Relaxed surfaces of SrAu3 (Pnma)

Miller indices refer to the conventional cell with roughly a = 8.2 Å, b = 7.9 Å, c = 5.8 Å. A slab's termination, or an adsorbate's site, needn't be the most stable one. Unless it was free, the lattice is the bulk crystal's, which may come from another functional.

A (101) slab with S added as an adsorbate (24 Au, 1 S and 8 Sr atoms), relaxed in r2SCAN with the first 16 atoms held:
33
Lattice="7.7415 0 0 0 10.0088 0 0 0 24.0311" pbc="T T F"
Sr 5.806 7.803 6.635
Sr 1.935 3.208 6.924
Au 1.935 6.332 7.201
Au 4.445 0.634 7.295
Au 7.167 0.634 7.295
Au 4.298 5.224 8.031
Au 7.314 5.224 8.031
Au 1.935 0.377 8.23
Au 5.806 2.957 8.193
Au 0.444 8.163 8.812
Au 3.426 8.163 8.812
Au 0.444 2.567 9.633
Au 3.426 2.567 9.633
Au 5.806 7.061 9.62
Sr 5.806 0.204 10.016
Sr 1.935 5.651 10.334
Sr 5.853 4.318 11.147
Sr 1.939 9.784 11.414
Au 7.317 7.483 11.782
Au 1.996 2.923 11.901
Au 4.335 7.472 11.952
Au 4.418 1.771 12.442
Au 7.431 1.869 12.901
Au 5.937 9.645 13.155
Au 1.739 7 13.291
Au 3.498 4.984 13.457
Au 0.512 4.56 13.605
Au 5.714 3.657 14.237
Au 3.565 8.909 14.198
Au 0.535 9.443 14.367
Sr 6.114 6.799 14.602
Sr 2.495 2.266 14.961
S 2.229 9.622 16.03

A (101) slab with H added as an adsorbate (24 Au, 1 H and 8 Sr atoms), relaxed in r2SCAN with the first 16 atoms held:
33
Lattice="7.7415 0 0 0 10.0088 0 0 0 24.0311" pbc="T T F"
Sr 5.806 7.803 6.635
Sr 1.935 3.208 6.924
Au 1.935 6.332 7.201
Au 4.445 0.634 7.295
Au 7.167 0.634 7.295
Au 4.298 5.224 8.031
Au 7.314 5.224 8.031
Au 1.935 0.377 8.23
Au 5.806 2.957 8.193
Au 0.444 8.163 8.812
Au 3.426 8.163 8.812
Au 0.444 2.567 9.633
Au 3.426 2.567 9.633
Au 5.806 7.061 9.62
Sr 5.806 0.204 10.016
Sr 1.935 5.651 10.334
Sr 5.718 4.326 11.152
Sr 1.859 9.764 11.33
Au 4.32 7.509 11.798
Au 1.934 2.971 11.914
Au 7.323 7.236 11.96
Au 7.164 1.838 12.316
Au 4.259 1.72 12.675
Au 2.192 6.884 13.365
Au 0.409 4.861 13.521
Au 3.234 4.352 13.88
Au 5.929 0.059 14.046
Au 0.556 8.911 14.146
Au 3.321 9.354 14.058
Au 5.938 3.559 14.31
Sr 5.559 6.842 14.557
Sr 1.3 1.895 14.801
H 4.433 4.374 15.135

A (110) slab with CO2H added as an adsorbate (48 Au, 1 C, 1 H, 2 O and 16 Sr atoms), relaxed in r2SCAN with the first 32 atoms held:
68
Lattice="-11.6998 0 0 -5.8499 -11.2199 0 0 0 25.2898" pbc="T T F"
Au -6.527 -0.446 6.483
Au -0.677 -0.446 6.483
Au -13.845 -9.367 6.728
Au -7.995 -9.367 6.728
Sr -12.47 -6.351 7.099
Sr -6.62 -6.351 7.099
Au -11.933 -3.109 7.204
Au -6.083 -3.109 7.204
Sr -9.379 -1.257 7.356
Sr -3.529 -1.257 7.356
Au -9.656 -4.665 7.468
Au -3.806 -4.665 7.468
Au -15.398 -7.419 7.81
Au -9.548 -7.419 7.81
Au -11.225 -9.573 7.948
Au -5.375 -9.573 7.948
Au -7.981 -3.283 9.304
Au -2.131 -3.283 9.304
Au -12.206 -1.067 9.252
Au -6.356 -1.067 9.252
Sr -13.897 -9.419 9.806
Sr -8.047 -9.419 9.806
Au -14.118 -6.063 9.895
Au -8.269 -6.063 9.895
Au -11.194 -7.559 10.093
Au -5.344 -7.559 10.093
Sr -10.972 -4.203 10.182
Sr -5.122 -4.203 10.182
Au -16.756 -10.34 10.684
Au -10.906 -10.34 10.684
Au -9.281 -1.336 10.736
Au -3.431 -1.336 10.736
Au -12.565 -6.337 12.15
Au -6.71 -6.289 12.132
Au -2.514 -4.126 12.086
Au -8.33 -4.025 12.122
Sr -6.537 -1.234 12.51
Sr -0.778 -1.185 12.53
Au -6.34 -9.091 12.728
Au -12.326 -9.172 12.811
Sr -9.57 -7.253 12.847
Au -15.089 -10.492 12.922
Sr -15.434 -7.243 12.94
Au -9.482 -10.6 12.972
Au -11.128 -4.314 13.369
Au -5.409 -4.227 13.374
Au -9.617 -1.988 13.54
Au -3.624 -2.158 13.613
Au -8.091 -9.165 14.817
Au -12.097 -7.087 14.835
Au -6.525 -6.967 14.888
Au -13.963 -9.081 15.119
Au -7.845 -0.591 15.23
Sr -2.324 -4.314 15.387
Sr -8.215 -4.047 15.391
Au -11.599 -2.308 15.484
Au -2.386 -0.75 15.494
Au -5.663 -2.197 15.581
Sr -16.898 -10.327 15.81
Sr -10.958 -10.161 15.932
Au -9.443 -7.117 15.951
Au -3.946 -7.224 16.053
Au -11.049 -4.924 16.222
Au -5.256 -4.851 16.174
C -7.876 -10.918 17.251
O -6.818 -10.539 17.747
O -9.034 -10.575 17.931
H -8.762 -10.051 18.708

A (110) slab with CO2H added as an adsorbate (48 Au, 1 C, 1 H, 2 O and 16 Sr atoms), relaxed in r2SCAN with the first 32 atoms held:
68
Lattice="-11.6998 0 0 -5.8499 -11.2199 0 0 0 25.2898" pbc="T T F"
Au -6.527 -0.446 6.483
Au -0.677 -0.446 6.483
Au -13.845 -9.367 6.728
Au -7.995 -9.367 6.728
Sr -12.47 -6.351 7.099
Sr -6.62 -6.351 7.099
Au -11.933 -3.109 7.204
Au -6.083 -3.109 7.204
Sr -9.379 -1.257 7.356
Sr -3.529 -1.257 7.356
Au -9.656 -4.665 7.468
Au -3.806 -4.665 7.468
Au -15.398 -7.419 7.81
Au -9.548 -7.419 7.81
Au -11.225 -9.573 7.948
Au -5.375 -9.573 7.948
Au -7.981 -3.283 9.304
Au -2.131 -3.283 9.304
Au -12.206 -1.067 9.252
Au -6.356 -1.067 9.252
Sr -13.897 -9.419 9.806
Sr -8.047 -9.419 9.806
Au -14.118 -6.063 9.895
Au -8.269 -6.063 9.895
Au -11.194 -7.559 10.093
Au -5.344 -7.559 10.093
Sr -10.972 -4.203 10.182
Sr -5.122 -4.203 10.182
Au -16.756 -10.34 10.684
Au -10.906 -10.34 10.684
Au -9.281 -1.336 10.736
Au -3.431 -1.336 10.736
Au -6.67 -6.261 12.106
Au -2.404 -4.154 12.083
Au -12.537 -6.385 12.166
Au -8.407 -4.042 12.175
Sr -6.619 -1.226 12.512
Sr -0.805 -1.222 12.471
Au -6.418 -9.102 12.735
Au -15.047 -10.486 12.847
Au -12.302 -9.182 12.801
Sr -15.443 -7.272 12.931
Sr -9.534 -7.275 12.899
Au -9.571 -10.66 13.064
Au -11.166 -4.295 13.357
Au -3.839 -2.273 13.399
Au -9.687 -1.956 13.581
Au -5.774 -4.22 13.653
Au -6.608 -7.001 14.843
Au -12.105 -7.153 14.863
Au -8.086 -9.279 14.981
Au -13.955 -9.166 15.066
Au -2.204 -0.794 15.152
Au -7.852 -0.711 15.293
Sr -2.461 -4.286 15.383
Au -11.712 -2.376 15.533
Sr -16.838 -10.434 15.6
Sr -8.288 -3.982 15.551
Au -5.405 -2.31 15.705
Sr -11.01 -10.186 16.006
Au -3.983 -7.368 16.038
Au -9.425 -7.128 15.971
Au -11.109 -4.969 16.164
Au -5.328 -5.056 16.374
C -5.132 -1.559 17.641
O -5.028 -0.379 17.976
H -5.152 -3.347 18.202
O -5.067 -2.466 18.624

A (110) slab with CO2H added as an adsorbate (48 Au, 1 C, 1 H, 2 O and 16 Sr atoms), relaxed in r2SCAN with the first 32 atoms held:
68
Lattice="-11.6998 0 0 -5.8499 -11.2199 0 0 0 25.2898" pbc="T T F"
Au -6.527 -0.446 6.483
Au -0.677 -0.446 6.483
Au -13.845 -9.367 6.728
Au -7.995 -9.367 6.728
Sr -12.47 -6.351 7.099
Sr -6.62 -6.351 7.099
Au -11.933 -3.109 7.204
Au -6.083 -3.109 7.204
Sr -9.379 -1.257 7.356
Sr -3.529 -1.257 7.356
Au -9.656 -4.665 7.468
Au -3.806 -4.665 7.468
Au -15.398 -7.419 7.81
Au -9.548 -7.419 7.81
Au -11.225 -9.573 7.948
Au -5.375 -9.573 7.948
Au -7.981 -3.283 9.304
Au -2.131 -3.283 9.304
Au -12.206 -1.067 9.252
Au -6.356 -1.067 9.252
Sr -13.897 -9.419 9.806
Sr -8.047 -9.419 9.806
Au -14.118 -6.063 9.895
Au -8.269 -6.063 9.895
Au -11.194 -7.559 10.093
Au -5.344 -7.559 10.093
Sr -10.972 -4.203 10.182
Sr -5.122 -4.203 10.182
Au -16.756 -10.34 10.684
Au -10.906 -10.34 10.684
Au -9.281 -1.336 10.736
Au -3.431 -1.336 10.736
Au -12.548 -6.382 12.145
Au -6.714 -6.279 12.116
Au -2.453 -4.159 12.143
Au -8.386 -4.053 12.12
Sr -6.587 -1.258 12.503
Sr -0.786 -1.221 12.465
Au -12.3 -9.189 12.807
Au -6.336 -9.054 12.758
Au -15.09 -10.487 12.89
Sr -9.565 -7.272 12.878
Au -9.493 -10.64 13.012
Sr -15.426 -7.221 12.958
Au -11.268 -4.26 13.357
Au -3.769 -2.225 13.505
Au -9.664 -1.995 13.529
Au -5.408 -4.42 13.643
Au -12.112 -7.1 14.844
Au -8.03 -9.173 14.947
Au -6.566 -6.857 14.911
Au -13.948 -9.104 15.091
Au -2.131 -0.685 15.166
Au -7.949 -0.624 15.253
Sr -8.276 -4.053 15.366
Au -11.645 -2.3 15.512
Au -5.724 -2.17 15.468
Sr -16.842 -10.358 15.646
Sr -2.463 -4.145 15.667
Sr -11.008 -10.17 15.763
Au -9.473 -7.128 15.973
Au -4.012 -7.343 16.056
Au -11.091 -4.918 16.163
Au -5.405 -5.025 16.531
O -3.3 -3.588 17.936
C -4.485 -3.903 18.004
H -6.037 -3.868 19.06
O -5.131 -3.546 19.131

A (110) slab with CO2H added as an adsorbate (48 Au, 1 C, 1 H, 2 O and 16 Sr atoms), relaxed in r2SCAN with the first 32 atoms held:
68
Lattice="-11.6998 0 0 -5.8499 -11.2199 0 0 0 25.2898" pbc="T T F"
Au -6.527 -0.446 6.483
Au -0.677 -0.446 6.483
Au -13.845 -9.367 6.728
Au -7.995 -9.367 6.728
Sr -12.47 -6.351 7.099
Sr -6.62 -6.351 7.099
Au -11.933 -3.109 7.204
Au -6.083 -3.109 7.204
Sr -9.379 -1.257 7.356
Sr -3.529 -1.257 7.356
Au -9.656 -4.665 7.468
Au -3.806 -4.665 7.468
Au -15.398 -7.419 7.81
Au -9.548 -7.419 7.81
Au -11.225 -9.573 7.948
Au -5.375 -9.573 7.948
Au -7.981 -3.283 9.304
Au -2.131 -3.283 9.304
Au -12.206 -1.067 9.252
Au -6.356 -1.067 9.252
Sr -13.897 -9.419 9.806
Sr -8.047 -9.419 9.806
Au -14.118 -6.063 9.895
Au -8.269 -6.063 9.895
Au -11.194 -7.559 10.093
Au -5.344 -7.559 10.093
Sr -10.972 -4.203 10.182
Sr -5.122 -4.203 10.182
Au -16.756 -10.34 10.684
Au -10.906 -10.34 10.684
Au -9.281 -1.336 10.736
Au -3.431 -1.336 10.736
Au -12.578 -6.335 12.108
Au -8.303 -4.132 12.086
Au -6.73 -6.375 12.167
Au -2.537 -4.079 12.183
Sr -0.742 -1.254 12.459
Sr -6.568 -1.238 12.497
Au -12.385 -9.147 12.716
Au -6.455 -9.182 12.805
Sr -9.667 -7.286 12.886
Sr -15.403 -7.245 12.915
Au -15.2 -10.572 12.957
Au -9.355 -10.552 12.958
Au -5.33 -4.286 13.325
Au -11.434 -4.268 13.446
Au -9.618 -2.174 13.466
Au -3.751 -2.062 13.656
Au -6.213 -7.175 14.848
Au -12.577 -6.806 14.867
Au -8.215 -9.002 15.047
Au -13.85 -9.198 15.068
Au -1.969 -0.496 15.124
Au -8 -0.689 15.168
Sr -8.305 -4.328 15.332
Au -5.915 -2.39 15.51
Au -11.523 -2.138 15.496
Sr -16.816 -10.14 15.742
Sr -10.925 -10.478 15.997
Au -9.95 -7.175 15.972
Au -15.275 -7.094 15.998
Au -5.272 -4.968 16.099
Sr -2.524 -3.642 16.127
Au -11.217 -4.786 16.23
O -4.25 -0.401 17.882
O -3.154 -2.348 18.011
C -3.703 -1.342 18.509
H -3.709 -1.268 19.612

A (101) slab with CO2H added as an adsorbate (24 Au, 1 C, 1 H, 2 O and 8 Sr atoms), relaxed in r2SCAN with the first 16 atoms held:
36
Lattice="7.7415 0 0 0 10.0088 0 0 0 24.0311" pbc="T T F"
Sr 5.806 7.803 6.635
Sr 1.935 3.208 6.924
Au 1.935 6.332 7.201
Au 4.445 0.634 7.295
Au 7.167 0.634 7.295
Au 4.298 5.224 8.031
Au 7.314 5.224 8.031
Au 1.935 0.377 8.23
Au 5.806 2.957 8.193
Au 0.444 8.163 8.812
Au 3.426 8.163 8.812
Au 0.444 2.567 9.633
Au 3.426 2.567 9.633
Au 5.806 7.061 9.62
Sr 5.806 0.204 10.016
Sr 1.935 5.651 10.334
Sr 5.691 4.317 11.12
Sr 1.876 9.777 11.336
Au 4.309 7.563 11.833
Au 2.003 2.853 11.909
Au 7.293 7.354 11.994
Au 7.223 1.953 12.516
Au 4.355 1.932 13.053
Au 0.38 4.818 13.113
Au 5.881 9.659 13.246
Au 2.112 6.931 13.387
Au 3.534 4.614 13.525
Au 0.618 9.181 14.126
Au 3.319 9.41 14.072
Au 5.919 3.625 14.586
Sr 5.66 6.787 14.649
Sr 1.622 2.138 14.953
C 7.165 4.168 16.151
O 0.407 3.581 16.611
O 7.011 5.485 16.59
H 0.045 5.697 17.143

A (101) slab with CO2H added as an adsorbate (24 Au, 1 C, 1 H, 2 O and 8 Sr atoms), relaxed in r2SCAN with the first 16 atoms held:
36
Lattice="7.7415 0 0 0 10.0088 0 0 0 24.0311" pbc="T T F"
Sr 5.806 7.803 6.635
Sr 1.935 3.208 6.924
Au 1.935 6.332 7.201
Au 4.445 0.634 7.295
Au 7.167 0.634 7.295
Au 4.298 5.224 8.031
Au 7.314 5.224 8.031
Au 1.935 0.377 8.23
Au 5.806 2.957 8.193
Au 0.444 8.163 8.812
Au 3.426 8.163 8.812
Au 0.444 2.567 9.633
Au 3.426 2.567 9.633
Au 5.806 7.061 9.62
Sr 5.806 0.204 10.016
Sr 1.935 5.651 10.334
Sr 5.672 4.329 11.135
Sr 1.854 9.767 11.334
Au 4.315 7.607 11.82
Au 2.022 2.84 11.916
Au 7.292 7.343 12.011
Au 7.202 1.956 12.43
Au 4.349 1.928 13.139
Au 0.408 4.836 13.11
Au 5.895 9.662 13.266
Au 2.174 6.917 13.414
Au 3.533 4.571 13.586
Au 0.623 9.123 14.129
Au 3.313 9.431 14.063
Au 6.028 3.534 14.568
Sr 5.627 6.78 14.689
Sr 1.489 2.113 14.905
C 6.997 4.422 16.169
O 6.81 5.558 16.604
O 0.368 3.762 16.711
H 0.78 4.389 17.336

A (101) slab with CO2H added as an adsorbate (24 Au, 1 C, 1 H, 2 O and 8 Sr atoms), relaxed in r2SCAN with the first 16 atoms held:
36
Lattice="7.7415 0 0 0 10.0088 0 0 0 24.0311" pbc="T T F"
Sr 5.806 7.803 6.635
Sr 1.935 3.208 6.924
Au 1.935 6.332 7.201
Au 4.445 0.634 7.295
Au 7.167 0.634 7.295
Au 4.298 5.224 8.031
Au 7.314 5.224 8.031
Au 1.935 0.377 8.23
Au 5.806 2.957 8.193
Au 0.444 8.163 8.812
Au 3.426 8.163 8.812
Au 0.444 2.567 9.633
Au 3.426 2.567 9.633
Au 5.806 7.061 9.62
Sr 5.806 0.204 10.016
Sr 1.935 5.651 10.334
Sr 5.856 4.291 11.129
Sr 1.918 9.781 11.325
Au 1.86 2.936 11.928
Au 4.309 7.366 11.895
Au 7.298 7.372 11.949
Au 7.234 1.722 12.549
Au 4.294 1.868 12.646
Au 3.545 4.715 13.238
Au 5.697 9.553 13.224
Au 1.96 6.979 13.341
Au 0.202 4.882 13.467
Au 0.483 9.328 14.106
Au 3.171 9.421 14.083
Au 5.996 3.462 14.598
Sr 5.671 6.732 14.646
Sr 1.757 2.264 14.978
H 6.102 0.928 15.782
C 4.849 2.34 15.922
O 5.339 1.153 16.343
O 3.727 2.622 16.362

A (101) slab with CO2H added as an adsorbate (24 Au, 1 C, 1 H, 2 O and 8 Sr atoms), relaxed in r2SCAN with the first 16 atoms held:
36
Lattice="7.7415 0 0 0 10.0088 0 0 0 24.0311" pbc="T T F"
Sr 5.806 7.803 6.635
Sr 1.935 3.208 6.924
Au 1.935 6.332 7.201
Au 4.445 0.634 7.295
Au 7.167 0.634 7.295
Au 4.298 5.224 8.031
Au 7.314 5.224 8.031
Au 1.935 0.377 8.23
Au 5.806 2.957 8.193
Au 0.444 8.163 8.812
Au 3.426 8.163 8.812
Au 0.444 2.567 9.633
Au 3.426 2.567 9.633
Au 5.806 7.061 9.62
Sr 5.806 0.204 10.016
Sr 1.935 5.651 10.334
Sr 5.849 4.298 11.095
Sr 1.92 9.78 11.317
Au 1.885 2.947 11.902
Au 4.315 7.387 11.908
Au 7.233 7.33 12.028
Au 7.308 1.712 12.626
Au 4.285 1.771 12.592
Au 3.471 4.814 13.201
Au 5.776 9.525 13.23
Au 1.955 7.092 13.338
Au 0.378 4.87 13.409
Au 5.808 3.613 14.092
Au 0.572 9.426 14.091
Au 3.253 9.477 14.101
Sr 5.485 6.679 14.848
Sr 2.082 2.419 15.013
O 2.937 3.891 16.677
O 4.289 5.684 16.666
C 3.539 4.849 17.221
H 3.389 4.969 18.311

A (110) slab (24 Au and 8 Sr atoms), relaxed in r2SCAN+rVV10 with the first 16 atoms held:
32
Lattice="5.7782 0 0 0 11.1663 0 0 0 25.2211" pbc="T T F"
Au 4.999 4.954 10.543
Au 3.393 7.167 10.489
Sr 5.067 10.031 11.027
Au 5.274 2.19 11.123
Au 2.385 0.726 11.31
Sr 2.178 4.052 11.405
Au 0.504 6.915 11.944
Au 2.11 9.129 11.89
Au 3.668 2.038 13.332
Au 5.274 4.251 13.278
Sr 3.601 7.114 13.816
Au 3.393 10.44 13.911
Au 0.504 8.976 14.099
Sr 0.712 1.136 14.194
Au 2.385 3.999 14.732
Au 0.779 6.212 14.678
Au 3.564 7.778 7.716
Au 5.036 10.058 7.964
Sr 3.653 1.912 8.305
Au 3.148 5.128 8.434
Sr 0.603 6.974 8.59
Au 0.863 3.598 8.694
Au 0.77 0.859 9.032
Au 2.414 9.863 9.165
Au 3.364 1.303 16.056
Au 5.008 10.307 16.189
Au 4.915 7.569 16.527
Sr 5.176 4.192 16.631
Au 2.63 6.038 16.787
Sr 2.125 9.254 16.916
Au 0.742 1.108 17.257
Au 2.215 3.388 17.505

A (101) slab (36 Au and 12 Sr atoms), relaxed in r2SCAN+rVV10 with the first 16 atoms held:
48
Lattice="7.7176 0 0 0 9.9253 0 0 0 28.6557" pbc="T T F"
Sr 5.788 4.326 12.398
Sr 1.929 9.734 12.717
Au 1.929 2.942 13.127
Au 4.297 7.379 13.089
Au 7.279 7.379 13.089
Au 4.297 1.83 13.909
Au 7.279 1.83 13.909
Au 5.788 9.489 14.262
Au 1.929 6.998 14.394
Au 0.438 4.732 14.747
Au 3.42 4.732 14.747
Au 5.788 3.619 15.529
Au 0.438 9.107 15.567
Au 3.42 9.107 15.567
Sr 5.788 6.753 15.939
Sr 1.929 2.236 16.258
Sr 5.788 7.763 7.889
Sr 1.929 3.235 8.111
Au 1.929 6.37 8.449
Au 4.434 0.641 8.587
Au 7.143 0.641 8.587
Au 4.26 5.209 9.293
Au 7.316 5.209 9.293
Au 5.788 2.965 9.391
Au 1.929 0.445 9.495
Au 0.442 8.16 10.107
Au 3.417 8.16 10.107
Au 0.44 2.629 10.827
Au 3.419 2.629 10.827
Au 5.788 7.004 10.856
Sr 5.788 0.26 11.321
Sr 1.929 5.63 11.532
Sr 5.788 0.932 17.124
Sr 1.929 6.301 17.334
Au 4.298 3.933 17.829
Au 7.278 3.933 17.829
Au 1.929 9.483 17.8
Au 4.301 8.327 18.549
Au 7.276 8.327 18.549
Au 5.788 6.116 19.161
Au 1.929 3.597 19.265
Au 0.401 1.353 19.363
Au 3.458 1.353 19.363
Au 0.575 5.92 20.069
Au 3.284 5.92 20.069
Au 5.788 0.191 20.206
Sr 5.788 3.327 20.544
Sr 1.929 8.723 20.767

A (112) slab (48 Au and 16 Sr atoms), relaxed in r2SCAN+rVV10 with the first 28 atoms held:
64
Lattice="11.1663 0 0 -0.4982 12.5628 0 0 0 25.3799" pbc="T T F"
Au 0.38 6.43 11.047
Au 3.296 3.342 11.148
Au 6.06 2.701 11.17
Sr 9.386 2.881 11.311
Sr 6.47 6.031 11.33
Au 1.692 8.816 11.257
Sr 9.532 8.826 11.485
Sr 6.616 11.977 11.504
Au 3.144 6.042 11.558
Au 9.942 12.157 11.644
Au 1.539 11.516 11.666
Au 4.456 8.427 11.768
Au 3.999 0.787 12.162
Au 1.083 4.128 12.549
Au 9.585 5.777 12.831
Au 6.669 9.118 13.218
Au 6.212 1.478 13.612
Au 0.228 10.311 13.736
Au 8.63 10.952 13.713
Au 7.524 3.863 13.822
Sr 1.136 1.079 13.895
Sr 3.554 10.491 13.876
Au 8.976 1.089 14.123
Sr 4.198 3.874 14.05
Sr 1.282 7.024 14.069
Au 7.372 6.563 14.232
Au 4.608 7.205 14.209
Au 10.288 3.475 14.333
Au 9.65 3.279 8.22
Au 6.65 6.592 8.418
Au 8.783 8.448 8.58
Au 5.715 11.381 8.561
Au 0.304 7.818 8.704
Sr 3.656 7.89 8.73
Sr 0.476 10.887 8.839
Au 7.658 1.175 8.943
Sr 4.437 1.357 8.941
Au 7.092 3.904 8.947
Sr 1.234 4.37 8.988
Au 10.417 0.883 9.146
Au 4.473 4.856 9.085
Au 8.458 11.106 9.103
Au 9.31 5.797 9.375
Au 6.484 9.03 9.986
Au 3.613 10.742 10.087
Au 1.473 1.442 10.536
Au 9.195 8.463 14.844
Au 6.556 11.726 15.293
Au 4.184 0.876 15.394
Au 1.358 4.108 16.005
Au 0.251 9.022 16.233
Au 6.195 5.05 16.295
Au 1.712 11.362 16.277
Sr 9.434 5.535 16.391
Au 3.576 6.001 16.432
Sr 6.231 8.548 16.439
Au 3.01 8.73 16.437
Sr 9.694 11.581 16.54
Sr 7.012 2.016 16.65
Au 10.365 2.088 16.676
Au 1.885 1.457 16.8
Au 4.455 11.087 16.819
Au 4.018 3.313 16.962
Au 1.018 6.627 17.16

A (221) slab (60 Au and 20 Sr atoms), relaxed in r2SCAN+rVV10 with the first 28 atoms held:
80
Lattice="11.1663 0 0 5.334 12.8319 0 0 0 27.3511" pbc="T T F"
Au 7.372 9.842 11.432
Au 6.212 0.197 11.475
Au 12.249 6.884 11.546
Au 12.501 3.65 11.6
Sr 1.136 0.047 11.94
Au 8.976 0.193 12.116
Au 7.524 7.435 12.723
Sr 4.198 7.581 12.899
Au 3.999 3.978 13.24
Au 4.251 0.744 13.294
Au 10.288 7.431 13.365
Au 14.463 10.618 13.408
Sr 7.114 2.485 13.537
Au 10.44 2.713 13.541
Au 6.06 10.119 13.81
Sr 9.386 10.347 13.814
Au 2.038 2.214 13.943
Au 6.212 5.401 13.986
Au 12.501 8.854 14.111
Au 12.249 12.088 14.057
Sr 12.302 5.251 14.452
Au 8.976 5.397 14.628
Au 7.524 12.639 15.235
Sr 15.365 12.784 15.411
Au 4.251 5.948 15.805
Au 3.999 9.182 15.751
Au 9.129 2.99 15.919
Au 10.288 12.635 15.876
Sr 9.345 9.95 8.055
Au 12.777 10.166 8.103
Au 4.331 9.879 8.306
Au 9.245 6.437 8.449
Au 3.213 0.178 8.472
Au 9.82 3.487 8.517
Au 4.606 4.947 8.524
Sr 12.553 4.936 8.489
Sr 9.186 0.006 8.787
Au 7.322 4.607 8.823
Au 11.197 12.308 8.77
Au 0.961 1.592 8.94
Au 11.507 7.831 8.865
Au 6.478 11.32 9.077
Sr 6.246 7.563 9.511
Au 14.182 7.898 9.63
Sr 4.252 2.36 10.294
Au 7.504 2.347 10.371
Au 9.527 8.302 10.768
Au 10.303 2.186 10.871
Au 3.311 5.45 10.899
Au 9.301 11.637 10.873
Au 4.584 10.349 11.032
Sr 12.365 10.085 11.128
Au 6.082 4.804 11.306
Sr 9.361 5.121 11.33
Sr 7.139 7.711 16.022
Au 10.418 8.028 16.045
Sr 4.135 2.747 16.223
Au 11.916 2.483 16.319
Au 7.199 1.195 16.478
Au 13.19 7.381 16.452
Au 6.197 10.646 16.48
Au 6.973 4.53 16.583
Au 8.997 10.485 16.98
Sr 12.248 10.472 17.057
Au 2.319 4.934 17.721
Sr 10.254 5.269 17.84
Au 10.022 1.512 18.274
Au 15.539 11.24 18.411
Au 4.993 5.001 18.486
Au 9.178 8.225 18.528
Au 5.303 0.524 18.581
Sr 7.315 12.826 18.564
Au 11.894 7.885 18.827
Au 6.681 9.345 18.834
Au 7.255 6.395 18.902
Sr 3.947 7.896 18.862
Au 13.287 12.654 18.879
Au 12.169 2.953 19.045
Au 3.724 2.666 19.248
Sr 7.155 2.882 19.296

A (111) slab (36 Au and 12 Sr atoms), relaxed in r2SCAN+rVV10 with the first 18 atoms held:
48
Lattice="9.641 0 0 3.4631 9.3016 0 0 0 27.6986" pbc="T T F"
Au 10.064 5.384 11.713
Au 9.966 8.517 11.973
Sr 7.166 6.897 12.488
Au 1.683 0.246 12.563
Au 7.63 3.465 12.673
Au 10.295 2.881 12.789
Au 2.81 4.496 13.263
Sr 4.581 1.679 13.476
Au 5.475 4.691 13.827
Au 11.093 6.911 13.872
Sr 8.523 0.621 14.222
Au 4.116 7.106 14.435
Au 6.272 8.721 14.909
Au 8.937 8.136 15.026
Au 1.78 2.054 15.135
Sr 9.402 4.705 15.211
Au 6.601 3.084 15.726
Au 6.503 6.217 15.986
Au 3.487 7.615 8.179
Au 5.483 2.639 8.359
Sr 10.527 9.193 8.557
Au 4.135 5.022 8.707
Au 11.134 5.702 8.966
Sr 8.027 4.019 9.447
Au 6.145 6.811 9.523
Au 8.863 6.959 9.759
Au 4.795 9.288 9.816
Sr 2.557 2.852 10.253
Au 7.472 9.291 10.476
Au 6.135 1.716 10.901
Au 8.852 1.212 11.012
Au 5.331 4.431 11.106
Sr 3.255 7.002 11.247
Sr 3.671 4.6 16.452
Au 11.236 7.171 16.592
Au 4.252 1.088 16.686
Au 6.969 0.584 16.798
Au 9.095 2.31 17.223
Sr 4.369 8.75 17.445
Au 2.132 2.313 17.882
Au 7.704 4.643 17.94
Au 10.422 4.791 18.175
Sr 8.54 7.583 18.252
Au 5.433 5.9 18.732
Au 2.791 6.579 18.991
Sr 6.041 2.409 19.142
Au 11.084 8.963 19.339
Au 3.439 3.987 19.52

A (311) slab (60 Au and 20 Sr atoms), relaxed in r2SCAN+rVV10 with the first 32 atoms held:
80
Lattice="9.641 0 0 0.7482 16.0523 0 0 0 27.8326" pbc="T T F"
Au 9.735 12.024 11.644
Sr 5.808 13.408 11.649
Au 4.167 0.594 11.73
Au 6.601 2.736 11.858
Sr 9.402 4.397 12.222
Au 1.452 6.977 12.165
Au 5.146 9.915 12.351
Au 8.988 1.191 12.756
Au 4.116 6.864 12.751
Au 8.707 14.193 13.157
Au 2.011 1.078 13.342
Sr 3.702 3.658 13.285
Au 6.503 5.319 13.649
Au 8.937 7.461 13.778
Sr 8.044 10.699 13.858
Au 4.117 12.083 13.864
Au 6.272 8.026 13.969
Sr 2.345 9.41 13.975
Au 1.453 12.648 14.055
Au 3.886 14.79 14.183
Sr 5.938 0.399 14.547
Au 7.629 2.979 14.491
Au 1.683 5.917 14.676
Au 0.653 2.866 15.076
Au 6.273 13.245 15.082
Au 5.243 10.194 15.482
Sr 0.988 15.712 15.611
Au 8.938 13.132 15.667
Au 3.04 1.321 15.975
Au 5.474 3.463 16.103
Sr 4.581 6.701 16.183
Au 0.654 8.085 16.189
Au 1.654 1.483 8.222
Sr 0.709 11.783 8.645
Au 1.466 14.87 8.571
Au 9.479 8.899 8.773
Au 0.611 3.829 8.966
Au 6.699 15.447 9.043
Au 4.075 15.584 8.983
Sr 4.525 2.553 9.249
Au 3.571 12.95 9.256
Sr 8.477 1.291 9.378
Au 7.672 4.47 9.643
Au 9.85 6.373 9.704
Au 5.049 10.75 9.76
Sr 3.009 8.301 9.881
Au 8.863 14.13 10.066
Au 7.656 10.749 10.373
Au 2.685 5.005 10.516
Au 1.824 2.26 10.942
Au 5.37 5.127 10.889
Sr 7.195 7.687 10.919
Au 2.763 11.271 11.386
Au 9.969 9.354 11.509
Au 6.793 0.03 11.628
Sr 2.005 14.685 11.567
Au 2.848 4.027 16.205
Sr 8.384 5.424 16.266
Au 10.061 10.756 16.324
Au 7.626 8.838 16.446
Au 7.817 1.797 16.89
Sr 3.194 12.422 16.914
Au 5.02 14.982 16.943
Au 7.705 15.104 17.317
Au 2.733 9.36 17.46
Au 1.526 5.98 17.767
Sr 7.38 11.808 17.952
Au 5.34 9.359 18.073
Au 10.18 13.736 18.128
Au 2.718 15.639 18.19
Sr 1.164 2.766 18.454
Sr 5.116 1.504 18.584
Au 6.818 7.159 18.577
Au 6.314 4.525 18.849
Au 3.691 4.662 18.789
Au 9.03 0.228 18.867
Au 0.91 11.211 19.059
Sr 9.68 8.327 19.188
Au 8.923 5.239 19.261
Au 7.987 2.574 19.611
